Relaxed structures from a DFT study of S substituting for Si at the metastable form of the coincidence interface of C54 TiSi2(001) with N-terminated wurtzite AlN(000-1)

They can include metastable forms and reference structures, such as a clean host or a free molecule. Learned potentials proposed many of the starting structures, and made any amorphous part.

A slab (Al36N36SSi53Ti27, net moment 5 μB), relaxed in r2SCAN with the first 30 atoms held:
153
Lattice="9.5153 0 0 4.7153 8.2648 0 0 0 36.88" pbc="T T F"
N 11.171 5.067 13.536
N 3.264 2.288 13.556
N 4.846 5.055 13.551
N 8.016 5.071 13.63
N 9.573 7.799 13.648
N 6.41 7.801 13.685
N 6.425 2.31 13.767
N 9.617 2.317 13.761
N 12.746 7.788 13.779
Al 3.284 0.491 14.213
Al 4.761 3.267 14.203
Al 11.278 3.281 14.186
Al 6.401 5.943 14.205
Al 12.765 5.861 14.19
Al 9.617 5.959 14.163
Al 6.406 0.45 14.312
Al 9.639 0.461 14.348
Al 8.016 3.275 14.295
Si 3.304 4.128 16.388
Si 3.281 1.24 16.669
Si 5.774 5.519 16.674
Si 10.285 5.495 16.679
Si 0.882 0.023 16.814
Si 5.889 0.046 16.786
Ti 5.778 2.685 16.751
Ti 10.445 2.698 16.806
Si 8.1 3.957 16.783
Ti 8.064 6.863 16.813
Ti 12.829 6.898 16.798
Si 8.169 1.311 16.921
N 3.279 0.467 6.529
N 8.025 3.222 6.5
N 12.767 5.977 6.545
N 6.453 0.467 6.555
N 9.625 0.472 6.557
N 4.849 3.221 6.576
N 11.194 3.221 6.565
N 6.425 5.976 6.559
N 9.597 5.974 6.578
Al 3.225 2.26 6.865
Al 6.496 2.332 6.881
Al 9.592 2.357 6.859
Al 7.98 5.006 6.864
Al 11.238 5.039 6.869
Al 4.816 5.105 6.871
Al 6.461 7.81 6.862
Al 9.53 7.845 6.882
Al 12.756 7.754 6.883
N 3.282 2.315 8.842
N 6.425 2.283 8.829
N 9.604 2.274 8.834
N 4.851 5.032 8.842
N 8.019 5.063 8.835
N 11.157 5.06 8.846
N 6.374 7.817 8.831
N 9.612 7.805 8.831
N 12.752 7.849 8.829
Al 3.273 0.463 9.231
Al 11.184 3.213 9.249
Al 12.764 5.986 9.218
Al 6.458 0.47 9.345
Al 9.615 0.472 9.348
Al 4.858 3.212 9.317
Al 8.025 3.212 9.264
Al 6.425 5.982 9.273
Al 9.59 5.978 9.312
N 3.276 0.451 11.196
N 4.869 3.21 11.234
N 11.181 3.212 11.205
N 6.431 5.987 11.212
N 9.584 5.987 11.224
N 12.771 5.998 11.188
N 6.461 0.472 11.289
N 9.614 0.469 11.295
N 8.021 3.212 11.253
Al 11.184 5.06 11.629
Al 3.262 2.29 11.652
Al 4.843 5.064 11.651
Al 8.007 5.061 11.694
Al 6.417 7.807 11.734
Al 9.57 7.812 11.714
Al 6.439 2.308 11.765
Al 9.616 2.31 11.754
Al 12.756 7.797 11.775
Si 4.47 3.386 18.818
Ti 11.668 4.774 18.78
Ti 4.54 0.639 18.873
Si 2.23 2.041 18.873
Si 6.928 2.028 18.92
Si 9.272 3.379 18.924
Ti 6.904 4.778 18.887
Si 4.563 6.165 18.87
Si 9.326 6.168 18.886
Si 6.841 7.52 18.904
Si 11.615 7.513 18.919
Ti 9.312 0.639 19.02
Ti 2.163 0.65 21.031
Ti 6.931 0.635 21.049
Si 4.573 2.06 21.006
Si 2.119 3.394 20.999
Si 6.879 3.383 21.035
Ti 4.533 4.764 21.011
Ti 9.283 4.785 21.038
Si 11.7 6.132 21.01
Si 6.935 6.17 21.037
Si 9.235 7.519 21.031
Si 9.326 2.059 21.073
Si 4.482 7.476 21.067
Si 0.942 1.308 23.16
Si 5.687 1.329 23.151
Ti 3.346 2.713 23.162
Ti 8.106 2.719 23.174
Si 5.75 4.099 23.152
Si 10.529 4.095 23.151
Si 3.305 5.437 23.163
Si 8.061 5.453 23.165
Ti 5.708 6.835 23.172
Ti 10.462 6.828 23.153
Si 8.108 8.236 23.158
Si 12.863 8.221 23.161
Si 3.326 1.305 25.311
Si 8.097 1.313 25.284
Ti 5.706 2.719 25.301
Ti 10.503 2.691 25.284
Si 8.11 4.104 25.306
Si 5.721 5.415 25.281
Si 10.485 5.439 25.304
Ti 8.079 6.84 25.306
Ti 12.855 6.851 25.296
Si 5.724 8.237 25.296
Si 10.433 8.248 25.257
Si 3.374 4.098 25.359
Si 6.886 1.882 27.31
Si 9.362 3.467 27.342
Si 2.179 1.928 27.442
Si 4.67 6.093 27.394
Si 9.361 6.186 27.435
Si 11.555 7.642 27.353
Ti 4.497 0.626 27.547
Ti 9.248 0.626 27.507
Si 4.479 3.511 27.493
Ti 6.98 4.765 27.535
Si 6.796 7.551 27.453
Ti 11.653 4.832 27.555
Si 7.982 2.657 29.19
Si 12.939 6.928 29.215
Si 7.912 6.601 29.32
Si 10.29 2.118 29.407
Ti 3.219 2.796 29.589
Ti 9.432 4.671 29.574
Ti 10.419 7.244 29.561
S 4.888 1.179 29.998
Si 11.88 5.14 30.252

A slab (Al36N36SSi53Ti27, net moment 4.2 μB), relaxed in r2SCAN with the first 30 atoms held:
153
Lattice="9.5153 0 0 4.7153 8.2648 0 0 0 36.88" pbc="T T F"
N 11.171 5.067 13.536
N 3.264 2.288 13.556
N 4.846 5.055 13.551
N 8.016 5.071 13.63
N 9.573 7.799 13.648
N 6.41 7.801 13.685
N 6.425 2.31 13.767
N 9.617 2.317 13.761
N 12.746 7.788 13.779
Al 3.284 0.491 14.213
Al 4.761 3.267 14.203
Al 11.278 3.281 14.186
Al 6.401 5.943 14.205
Al 12.765 5.861 14.19
Al 9.617 5.959 14.163
Al 6.406 0.45 14.312
Al 9.639 0.461 14.348
Al 8.016 3.275 14.295
Si 3.304 4.128 16.388
Si 3.281 1.24 16.669
Si 5.774 5.519 16.674
Si 10.285 5.495 16.679
Si 0.882 0.023 16.814
Si 5.889 0.046 16.786
Ti 5.778 2.685 16.751
Ti 10.445 2.698 16.806
Si 8.1 3.957 16.783
Ti 8.064 6.863 16.813
Ti 12.829 6.898 16.798
Si 8.169 1.311 16.921
N 3.279 0.467 6.529
N 8.025 3.222 6.499
N 12.768 5.977 6.545
N 6.453 0.467 6.554
N 9.625 0.472 6.556
N 4.849 3.222 6.576
N 11.195 3.221 6.564
N 6.425 5.976 6.559
N 9.597 5.973 6.578
Al 3.226 2.259 6.865
Al 6.497 2.332 6.88
Al 9.592 2.357 6.859
Al 7.979 5.006 6.864
Al 11.239 5.04 6.869
Al 4.817 5.106 6.87
Al 6.462 7.808 6.862
Al 9.531 7.845 6.881
Al 12.756 7.754 6.882
N 3.281 2.316 8.841
N 6.425 2.283 8.828
N 9.605 2.274 8.833
N 4.851 5.032 8.841
N 8.02 5.063 8.835
N 11.156 5.059 8.845
N 6.374 7.818 8.831
N 9.612 7.805 8.83
N 12.752 7.849 8.829
Al 3.274 0.463 9.231
Al 12.765 5.986 9.218
Al 6.458 0.47 9.345
Al 9.615 0.472 9.349
Al 4.858 3.212 9.317
Al 8.025 3.212 9.264
Al 11.184 3.213 9.252
Al 6.425 5.982 9.271
Al 9.59 5.978 9.312
N 3.276 0.451 11.196
N 4.869 3.21 11.234
N 11.181 3.212 11.206
N 6.431 5.987 11.211
N 9.585 5.987 11.224
N 12.771 5.998 11.188
N 6.461 0.472 11.289
N 9.614 0.469 11.295
N 8.021 3.211 11.253
Al 11.184 5.06 11.63
Al 3.263 2.289 11.653
Al 4.843 5.064 11.65
Al 8.007 5.061 11.694
Al 6.417 7.807 11.733
Al 9.57 7.812 11.714
Al 6.439 2.308 11.765
Al 9.615 2.309 11.756
Al 12.756 7.797 11.775
Si 4.471 3.387 18.816
Ti 11.667 4.773 18.781
Ti 4.54 0.639 18.871
Si 2.23 2.043 18.876
Si 6.931 2.028 18.922
Si 9.269 3.377 18.927
Ti 6.905 4.777 18.887
Si 4.565 6.166 18.871
Si 9.324 6.167 18.888
Si 6.838 7.519 18.907
Si 11.615 7.512 18.918
Ti 9.312 0.638 19.019
Ti 6.938 0.631 21.047
Ti 2.161 0.654 21.036
Si 4.57 2.06 21.001
Si 2.108 3.395 21.006
Si 6.883 3.381 21.039
Ti 4.535 4.761 21.012
Ti 9.283 4.787 21.046
Si 11.706 6.133 21.007
Si 6.94 6.168 21.037
Si 9.236 7.526 21.028
Si 9.322 2.057 21.077
Si 4.483 7.477 21.074
Si 5.694 1.335 23.127
Ti 10.461 6.817 23.139
Si 8.1 8.235 23.148
Si 0.941 1.327 23.166
Ti 3.349 2.724 23.157
Ti 8.106 2.719 23.187
Si 5.759 4.105 23.16
Si 10.526 4.108 23.182
Si 3.304 5.435 23.162
Si 8.05 5.434 23.177
Ti 5.713 6.827 23.175
Si 12.871 8.228 23.174
Si 10.462 8.245 25.198
Si 3.319 1.338 25.267
Si 8.078 1.339 25.334
Ti 5.723 2.695 25.289
Ti 10.499 2.707 25.315
Si 5.725 5.416 25.314
Ti 8.09 6.849 25.291
Ti 12.865 6.829 25.3
Si 5.714 8.24 25.271
Si 3.361 4.111 25.352
Si 8.122 4.101 25.363
Si 10.437 5.476 25.355
Ti 4.514 0.614 27.331
Si 6.793 7.608 27.347
Si 11.577 7.669 27.288
Ti 9.301 0.638 27.445
Si 4.584 3.425 27.418
Si 9.411 3.482 27.422
Si 4.701 6.199 27.447
Si 2.185 1.859 27.541
Si 6.866 1.948 27.477
Si 9.249 6.213 27.517
Ti 6.912 4.77 27.609
Ti 11.702 4.957 27.573
Si 8.419 2.341 29.218
Si 4.042 2.06 29.342
Si 12.917 7.079 29.286
Ti 10.355 7.417 29.44
Ti 4.557 4.719 29.538
Si 1.899 3.231 29.58
Ti 9.189 4.761 29.607
S 6.838 5.148 30.057
Si 11.658 5.421 30.395

A slab (Al36N36Si54Ti27, net moment 5.6 μB), relaxed in r2SCAN with the first 30 atoms held:
153
Lattice="9.5153 0 0 4.7153 8.2648 0 0 0 36.88" pbc="T T F"
N 11.171 5.067 13.536
N 3.264 2.288 13.556
N 4.846 5.055 13.551
N 8.016 5.071 13.63
N 9.573 7.799 13.648
N 6.41 7.801 13.685
N 6.425 2.31 13.767
N 9.617 2.317 13.761
N 12.746 7.788 13.779
Al 3.284 0.491 14.213
Al 4.761 3.267 14.203
Al 11.278 3.281 14.186
Al 6.401 5.943 14.205
Al 12.765 5.861 14.19
Al 9.617 5.959 14.163
Al 6.406 0.45 14.312
Al 9.639 0.461 14.348
Al 8.016 3.275 14.295
Si 3.304 4.128 16.388
Si 3.281 1.24 16.669
Si 5.774 5.519 16.674
Si 10.285 5.495 16.679
Si 0.882 0.023 16.814
Si 5.889 0.046 16.786
Ti 5.778 2.685 16.751
Ti 10.445 2.698 16.806
Si 8.1 3.957 16.783
Ti 8.064 6.863 16.813
Ti 12.829 6.898 16.798
Si 8.169 1.311 16.921
N 3.279 0.467 6.53
N 8.025 3.222 6.501
N 12.767 5.977 6.547
N 6.453 0.467 6.555
N 9.625 0.472 6.556
N 4.849 3.222 6.576
N 11.194 3.221 6.565
N 6.425 5.976 6.559
N 9.597 5.973 6.578
Al 3.226 2.26 6.866
Al 6.496 2.332 6.881
Al 9.591 2.356 6.86
Al 7.978 5.007 6.864
Al 11.238 5.04 6.869
Al 4.818 5.106 6.87
Al 6.461 7.808 6.862
Al 9.531 7.844 6.882
Al 12.757 7.755 6.883
N 3.281 2.315 8.842
N 6.425 2.283 8.829
N 9.604 2.274 8.834
N 4.85 5.032 8.842
N 8.02 5.062 8.836
N 11.156 5.059 8.846
N 6.374 7.818 8.831
N 9.612 7.805 8.831
N 12.752 7.85 8.829
Al 3.273 0.463 9.231
Al 12.764 5.985 9.218
Al 6.458 0.47 9.345
Al 9.616 0.472 9.349
Al 4.858 3.212 9.316
Al 8.025 3.212 9.264
Al 11.183 3.213 9.252
Al 6.425 5.982 9.27
Al 9.59 5.978 9.312
N 3.276 0.451 11.196
N 4.869 3.21 11.234
N 11.181 3.212 11.206
N 6.431 5.987 11.211
N 9.585 5.987 11.224
N 12.77 5.998 11.188
N 6.461 0.472 11.289
N 9.614 0.469 11.295
N 8.021 3.211 11.253
Al 4.843 5.064 11.65
Al 11.184 5.06 11.629
Al 3.263 2.289 11.653
Al 8.006 5.062 11.694
Al 6.417 7.807 11.733
Al 9.57 7.812 11.714
Al 6.439 2.308 11.765
Al 9.615 2.31 11.755
Al 12.756 7.797 11.775
Si 4.47 3.387 18.818
Ti 11.665 4.773 18.781
Ti 4.538 0.639 18.871
Si 2.231 2.043 18.875
Si 6.93 2.027 18.922
Si 9.268 3.375 18.926
Ti 6.906 4.776 18.887
Si 4.563 6.163 18.873
Si 9.325 6.168 18.886
Si 6.841 7.518 18.904
Si 11.615 7.512 18.92
Ti 9.311 0.637 19.021
Ti 2.163 0.652 21.031
Si 4.573 2.056 21.004
Si 2.107 3.396 21.006
Si 6.881 3.382 21.041
Ti 4.534 4.761 21.017
Ti 9.283 4.786 21.041
Si 11.704 6.133 21.006
Si 6.938 6.165 21.036
Si 9.239 7.527 21.027
Ti 6.937 0.633 21.051
Si 9.326 2.055 21.077
Si 4.483 7.475 21.073
Si 5.695 1.34 23.141
Ti 10.462 6.821 23.14
Si 8.103 8.236 23.148
Si 0.948 1.313 23.166
Ti 3.341 2.723 23.155
Ti 8.11 2.717 23.182
Si 5.752 4.095 23.168
Si 10.523 4.117 23.182
Si 3.298 5.438 23.168
Si 8.053 5.437 23.167
Ti 5.709 6.822 23.171
Si 12.869 8.225 23.182
Si 10.461 8.245 25.215
Si 3.32 1.332 25.267
Si 8.09 1.325 25.305
Ti 5.733 2.7 25.325
Ti 10.49 2.693 25.299
Si 3.341 4.117 25.341
Si 8.126 4.106 25.325
Si 5.694 5.419 25.299
Ti 8.087 6.843 25.287
Ti 12.866 6.836 25.319
Si 5.74 8.225 25.283
Si 10.43 5.484 25.36
Ti 4.528 0.627 27.337
Si 11.564 7.667 27.304
Ti 9.268 0.604 27.43
Si 4.476 3.334 27.429
Si 9.378 3.493 27.376
Si 6.827 7.575 27.386
Si 2.153 1.842 27.53
Ti 6.895 4.789 27.481
Si 4.72 6.182 27.497
Si 6.908 1.958 27.58
Ti 11.685 4.943 27.582
Si 9.146 6.246 27.583
Si 12.905 7.046 29.307
Si 8.943 2.177 29.351
Ti 10.341 7.44 29.449
Si 4.595 2.026 29.485
Si 2.122 3.193 29.536
Ti 4.48 4.634 29.547
Si 6.791 3.364 29.615
Ti 9.308 4.681 29.562
Si 11.646 5.393 30.394

A slab (Al36N36SSi53Ti27, net moment 5 μB), relaxed in r2SCAN with the first 30 atoms held:
153
Lattice="9.5153 0 0 4.7153 8.2648 0 0 0 36.88" pbc="T T F"
N 11.171 5.067 13.536
N 3.264 2.288 13.556
N 4.846 5.055 13.551
N 8.016 5.071 13.63
N 9.573 7.799 13.648
N 6.41 7.801 13.685
N 6.425 2.31 13.767
N 9.617 2.317 13.761
N 12.746 7.788 13.779
Al 3.284 0.491 14.213
Al 4.761 3.267 14.203
Al 11.278 3.281 14.186
Al 6.401 5.943 14.205
Al 12.765 5.861 14.19
Al 9.617 5.959 14.163
Al 6.406 0.45 14.312
Al 9.639 0.461 14.348
Al 8.016 3.275 14.295
Si 3.304 4.128 16.388
Si 3.281 1.24 16.669
Si 5.774 5.519 16.674
Si 10.285 5.495 16.679
Si 0.882 0.023 16.814
Si 5.889 0.046 16.786
Ti 5.778 2.685 16.751
Ti 10.445 2.698 16.806
Si 8.1 3.957 16.783
Ti 8.064 6.863 16.813
Ti 12.829 6.898 16.798
Si 8.169 1.311 16.921
N 3.279 0.467 6.529
N 8.025 3.222 6.5
N 12.767 5.977 6.546
N 6.453 0.467 6.555
N 9.625 0.471 6.556
N 4.849 3.222 6.576
N 11.194 3.221 6.565
N 6.425 5.976 6.559
N 9.597 5.973 6.577
Al 3.226 2.26 6.866
Al 6.496 2.332 6.88
Al 9.591 2.356 6.86
Al 7.978 5.007 6.864
Al 11.238 5.04 6.869
Al 4.818 5.106 6.87
Al 6.461 7.807 6.862
Al 9.53 7.844 6.882
Al 12.756 7.754 6.882
N 3.281 2.315 8.842
N 6.425 2.283 8.828
N 9.604 2.274 8.834
N 4.85 5.032 8.842
N 8.02 5.062 8.835
N 11.156 5.059 8.845
N 6.374 7.818 8.831
N 9.612 7.805 8.83
N 12.752 7.849 8.829
Al 3.273 0.463 9.232
Al 12.764 5.985 9.218
Al 6.457 0.469 9.344
Al 9.616 0.472 9.348
Al 4.858 3.212 9.316
Al 8.025 3.212 9.265
Al 11.183 3.213 9.252
Al 6.425 5.982 9.269
Al 9.59 5.978 9.312
N 3.276 0.451 11.196
N 4.869 3.21 11.234
N 11.181 3.212 11.206
N 6.431 5.987 11.21
N 9.585 5.987 11.224
N 12.77 5.998 11.188
N 6.461 0.471 11.289
N 9.614 0.469 11.295
N 8.021 3.211 11.254
Al 4.843 5.064 11.65
Al 11.183 5.06 11.63
Al 3.262 2.289 11.653
Al 8.006 5.062 11.694
Al 6.417 7.807 11.733
Al 9.57 7.811 11.714
Al 6.439 2.308 11.764
Al 9.615 2.309 11.755
Al 12.756 7.797 11.774
Si 4.468 3.386 18.819
Ti 11.666 4.773 18.781
Ti 4.538 0.639 18.874
Si 2.231 2.042 18.875
Si 6.927 2.028 18.921
Si 9.271 3.377 18.923
Ti 6.905 4.776 18.886
Si 4.562 6.162 18.871
Si 9.326 6.17 18.889
Si 6.841 7.517 18.904
Si 11.613 7.512 18.92
Ti 9.311 0.636 19.019
Ti 2.167 0.647 21.031
Ti 6.93 0.634 21.048
Si 4.577 2.058 21.012
Si 2.118 3.391 21.001
Si 6.872 3.382 21.038
Ti 4.533 4.763 21.018
Ti 9.281 4.783 21.039
Si 11.698 6.135 21.014
Si 6.941 6.166 21.035
Si 9.235 7.523 21.038
Si 9.32 2.053 21.07
Si 4.48 7.479 21.07
Si 0.948 1.314 23.149
Si 5.681 1.318 23.155
Ti 3.346 2.711 23.171
Ti 8.1 2.721 23.168
Si 5.754 4.108 23.17
Si 10.523 4.093 23.152
Si 3.297 5.428 23.169
Si 8.062 5.444 23.173
Ti 5.708 6.819 23.165
Ti 10.465 6.825 23.167
Si 8.102 8.237 23.166
Si 12.86 8.225 23.168
Si 5.729 8.243 25.229
Si 8.051 1.329 25.271
Ti 5.739 2.713 25.301
Ti 10.482 2.689 25.278
Si 8.126 4.111 25.312
Si 5.674 5.448 25.327
Si 10.51 5.416 25.327
Ti 8.096 6.838 25.298
Ti 12.866 6.838 25.303
Si 10.471 8.231 25.287
Si 3.322 1.328 25.353
Si 3.363 4.094 25.361
Ti 9.285 0.646 27.337
Si 9.323 3.363 27.375
Si 4.652 3.456 27.428
Si 9.383 6.119 27.42
Si 6.795 7.614 27.421
Si 11.653 7.597 27.419
Ti 4.527 0.565 27.485
Si 2.101 1.876 27.455
Si 6.834 1.891 27.485
Ti 6.953 4.887 27.496
Si 4.619 6.275 27.531
Ti 11.66 4.777 27.616
Si 3.637 2.334 29.206
Si 8.39 2.026 29.316
Si 8.142 6.965 29.289
Si 13.119 7.588 29.4
Ti 9.051 4.59 29.48
Si 6.504 3.457 29.591
Ti 4.211 4.778 29.588
Ti 10.669 6.915 29.591
S 11.301 4.704 30.194

A slab (Al36N36Si54Ti27, net moment 5 μB), relaxed in r2SCAN with the first 30 atoms held:
153
Lattice="9.5153 0 0 4.7153 8.2648 0 0 0 36.88" pbc="T T F"
N 11.171 5.067 13.536
N 3.264 2.288 13.556
N 4.846 5.055 13.551
N 8.016 5.071 13.63
N 9.573 7.799 13.648
N 6.41 7.801 13.685
N 6.425 2.31 13.767
N 9.617 2.317 13.761
N 12.746 7.788 13.779
Al 3.284 0.491 14.213
Al 4.761 3.267 14.203
Al 11.278 3.281 14.186
Al 6.401 5.943 14.205
Al 12.765 5.861 14.19
Al 9.617 5.959 14.163
Al 6.406 0.45 14.312
Al 9.639 0.461 14.348
Al 8.016 3.275 14.295
Si 3.304 4.128 16.388
Si 3.281 1.24 16.669
Si 5.774 5.519 16.674
Si 10.285 5.495 16.679
Si 0.882 0.023 16.814
Si 5.889 0.046 16.786
Ti 5.778 2.685 16.751
Ti 10.445 2.698 16.806
Si 8.1 3.957 16.783
Ti 8.064 6.863 16.813
Ti 12.829 6.898 16.798
Si 8.169 1.311 16.921
N 3.279 0.467 6.528
N 8.024 3.222 6.499
N 12.767 5.977 6.546
N 6.453 0.467 6.555
N 9.625 0.471 6.556
N 4.849 3.222 6.576
N 11.194 3.221 6.565
N 6.425 5.976 6.559
N 9.597 5.973 6.577
Al 3.226 2.26 6.866
Al 6.496 2.332 6.88
Al 9.591 2.356 6.86
Al 7.979 5.006 6.864
Al 11.238 5.04 6.869
Al 4.817 5.105 6.87
Al 6.461 7.808 6.862
Al 9.531 7.844 6.881
Al 12.756 7.755 6.882
N 3.281 2.316 8.841
N 6.425 2.283 8.828
N 9.605 2.274 8.833
N 4.851 5.032 8.841
N 8.02 5.063 8.835
N 11.156 5.059 8.845
N 6.374 7.818 8.83
N 9.612 7.804 8.83
N 12.752 7.849 8.829
Al 3.273 0.463 9.231
Al 12.764 5.985 9.218
Al 6.458 0.47 9.344
Al 9.616 0.472 9.348
Al 4.858 3.212 9.316
Al 8.025 3.212 9.264
Al 11.183 3.213 9.253
Al 6.425 5.982 9.271
Al 9.59 5.978 9.311
N 3.276 0.451 11.196
N 4.869 3.21 11.233
N 11.181 3.212 11.206
N 6.431 5.987 11.211
N 9.585 5.987 11.223
N 12.77 5.998 11.188
N 6.461 0.472 11.289
N 9.614 0.469 11.295
N 8.021 3.211 11.253
Al 11.184 5.06 11.63
Al 3.263 2.289 11.653
Al 4.843 5.064 11.65
Al 8.006 5.061 11.694
Al 6.417 7.807 11.733
Al 9.57 7.812 11.714
Al 6.439 2.308 11.765
Al 9.615 2.309 11.756
Al 12.756 7.797 11.775
Si 4.468 3.387 18.82
Ti 11.666 4.774 18.782
Ti 4.539 0.64 18.873
Si 2.232 2.042 18.874
Si 6.928 2.029 18.92
Si 9.271 3.377 18.923
Ti 6.906 4.777 18.886
Si 4.563 6.162 18.872
Si 9.327 6.172 18.887
Si 6.842 7.518 18.904
Si 11.614 7.514 18.921
Ti 9.312 0.636 19.019
Ti 2.168 0.65 21.032
Ti 6.93 0.637 21.05
Si 4.58 2.059 21.013
Si 2.119 3.393 21
Si 6.878 3.383 21.037
Ti 4.535 4.764 21.019
Ti 9.284 4.785 21.036
Si 11.698 6.136 21.014
Si 6.943 6.165 21.035
Si 9.236 7.524 21.036
Si 9.325 2.055 21.068
Si 4.481 7.479 21.069
Si 10.527 4.101 23.147
Si 0.948 1.312 23.151
Si 5.684 1.322 23.166
Ti 3.348 2.713 23.168
Ti 8.107 2.722 23.168
Si 5.755 4.094 23.168
Si 3.306 5.441 23.168
Si 8.067 5.444 23.169
Ti 5.713 6.825 23.161
Ti 10.466 6.838 23.166
Si 8.104 8.239 23.165
Si 12.864 8.232 23.169
Si 5.749 8.248 25.233
Si 8.051 1.325 25.27
Ti 5.734 2.705 25.326
Ti 10.482 2.7 25.267
Si 3.371 4.1 25.34
Si 8.129 4.099 25.314
Si 5.701 5.441 25.295
Si 10.494 5.44 25.304
Ti 8.102 6.837 25.297
Ti 12.858 6.859 25.303
Si 10.468 8.239 25.317
Si 3.341 1.329 25.352
Ti 9.28 0.627 27.339
Si 2.05 1.827 27.402
Si 9.356 3.41 27.37
Si 4.66 3.514 27.421
Si 9.386 6.124 27.431
Si 6.846 7.597 27.425
Ti 4.515 0.611 27.55
Ti 11.716 4.849 27.539
Ti 6.95 4.889 27.475
Si 4.679 6.249 27.458
Si 11.627 7.634 27.457
Si 6.91 1.906 27.554
Si 3.382 2.534 29.192
Si 8.74 2.075 29.3
Si 8.212 7.029 29.332
Si 13.189 7.342 29.334
Si 6.622 3.317 29.54
Ti 8.984 4.619 29.543
Ti 4.406 4.839 29.575
Ti 10.774 6.605 29.61
Si 11.43 4.187 30.115

A slab (Al36N36SSi53Ti27, net moment 5.3 μB), relaxed in r2SCAN with the first 30 atoms held:
153
Lattice="9.5153 0 0 4.7153 8.2648 0 0 0 36.88" pbc="T T F"
N 11.171 5.067 13.536
N 3.264 2.288 13.556
N 4.846 5.055 13.551
N 8.016 5.071 13.63
N 9.573 7.799 13.648
N 6.41 7.801 13.685
N 6.425 2.31 13.767
N 9.617 2.317 13.761
N 12.746 7.788 13.779
Al 3.284 0.491 14.213
Al 4.761 3.267 14.203
Al 11.278 3.281 14.186
Al 6.401 5.943 14.205
Al 12.765 5.861 14.19
Al 9.617 5.959 14.163
Al 6.406 0.45 14.312
Al 9.639 0.461 14.348
Al 8.016 3.275 14.295
Si 3.304 4.128 16.388
Si 3.281 1.24 16.669
Si 5.774 5.519 16.674
Si 10.285 5.495 16.679
Si 0.882 0.023 16.814
Si 5.889 0.046 16.786
Ti 5.778 2.685 16.751
Ti 10.445 2.698 16.806
Si 8.1 3.957 16.783
Ti 8.064 6.863 16.813
Ti 12.829 6.898 16.798
Si 8.169 1.311 16.921
N 3.279 0.467 6.53
N 8.025 3.222 6.5
N 12.767 5.977 6.546
N 6.453 0.467 6.555
N 9.625 0.471 6.556
N 4.849 3.222 6.576
N 11.194 3.221 6.565
N 6.425 5.976 6.559
N 9.597 5.973 6.578
Al 3.225 2.26 6.866
Al 6.496 2.332 6.88
Al 9.591 2.356 6.86
Al 7.979 5.007 6.864
Al 11.238 5.04 6.869
Al 4.818 5.106 6.87
Al 6.461 7.808 6.862
Al 9.531 7.844 6.882
Al 12.756 7.755 6.883
N 3.281 2.315 8.842
N 6.425 2.283 8.828
N 9.604 2.274 8.834
N 4.851 5.032 8.842
N 8.02 5.062 8.835
N 11.156 5.059 8.845
N 6.374 7.818 8.831
N 9.612 7.805 8.83
N 12.752 7.849 8.829
Al 3.273 0.463 9.231
Al 12.764 5.985 9.218
Al 6.458 0.47 9.345
Al 9.615 0.472 9.348
Al 4.858 3.212 9.316
Al 8.025 3.212 9.264
Al 11.183 3.213 9.252
Al 6.425 5.982 9.271
Al 9.59 5.978 9.312
N 3.276 0.451 11.196
N 4.869 3.21 11.234
N 11.181 3.212 11.206
N 6.431 5.987 11.211
N 9.585 5.987 11.224
N 12.77 5.998 11.188
N 6.461 0.472 11.289
N 9.614 0.469 11.295
N 8.021 3.211 11.253
Al 11.184 5.06 11.629
Al 3.262 2.289 11.653
Al 4.843 5.064 11.65
Al 8.007 5.061 11.694
Al 6.417 7.807 11.733
Al 9.57 7.812 11.714
Al 6.439 2.308 11.765
Al 9.615 2.31 11.755
Al 12.756 7.797 11.775
Si 4.469 3.389 18.814
Ti 11.665 4.773 18.779
Ti 4.541 0.638 18.869
Si 2.229 2.039 18.874
Si 6.928 2.031 18.919
Si 9.268 3.378 18.928
Ti 6.906 4.78 18.887
Si 4.564 6.162 18.869
Si 9.327 6.168 18.889
Si 6.842 7.52 18.907
Si 11.613 7.511 18.916
Ti 9.31 0.636 19.024
Ti 6.94 0.632 21.04
Ti 2.165 0.652 21.038
Si 4.577 2.058 20.997
Si 2.111 3.394 21.001
Si 6.879 3.383 21.035
Ti 4.532 4.762 21.012
Ti 9.281 4.787 21.046
Si 11.704 6.136 21.005
Si 6.934 6.169 21.043
Si 9.236 7.525 21.026
Si 9.327 2.055 21.079
Si 4.49 7.471 21.075
Si 5.694 1.323 23.118
Ti 10.46 6.816 23.145
Si 0.952 1.315 23.174
Ti 3.35 2.717 23.151
Ti 8.104 2.724 23.176
Si 5.756 4.113 23.151
Si 10.526 4.093 23.164
Si 3.3 5.436 23.162
Si 8.053 5.451 23.176
Ti 5.71 6.827 23.192
Si 8.102 8.231 23.162
Si 12.863 8.215 23.167
Si 10.45 8.241 25.224
Si 3.315 1.316 25.275
Si 8.096 1.312 25.271
Ti 5.715 2.702 25.25
Ti 10.486 2.694 25.316
Si 3.375 4.12 25.324
Si 8.103 4.115 25.34
Si 5.711 5.409 25.335
Si 10.472 5.432 25.311
Ti 12.877 6.828 25.309
Ti 8.082 6.852 25.309
Si 5.707 8.244 25.305
Si 6.83 1.894 27.347
Si 11.595 7.635 27.293
Ti 4.495 0.589 27.421
Si 4.531 3.265 27.394
Si 9.29 3.422 27.363
Si 9.36 6.175 27.433
Ti 9.237 0.646 27.476
Si 2.185 1.914 27.495
Si 4.726 6.157 27.499
Si 6.774 7.594 27.462
Ti 6.947 4.774 27.585
Ti 11.706 4.912 27.588
Si 7.948 2.622 29.266
Si 7.993 6.737 29.346
Si 12.967 7.022 29.311
Si 5.428 2.133 29.454
S 2.109 3.314 29.47
Ti 4.315 4.532 29.529
Ti 9.441 4.666 29.516
Ti 10.413 7.492 29.5
Si 11.705 5.572 30.588
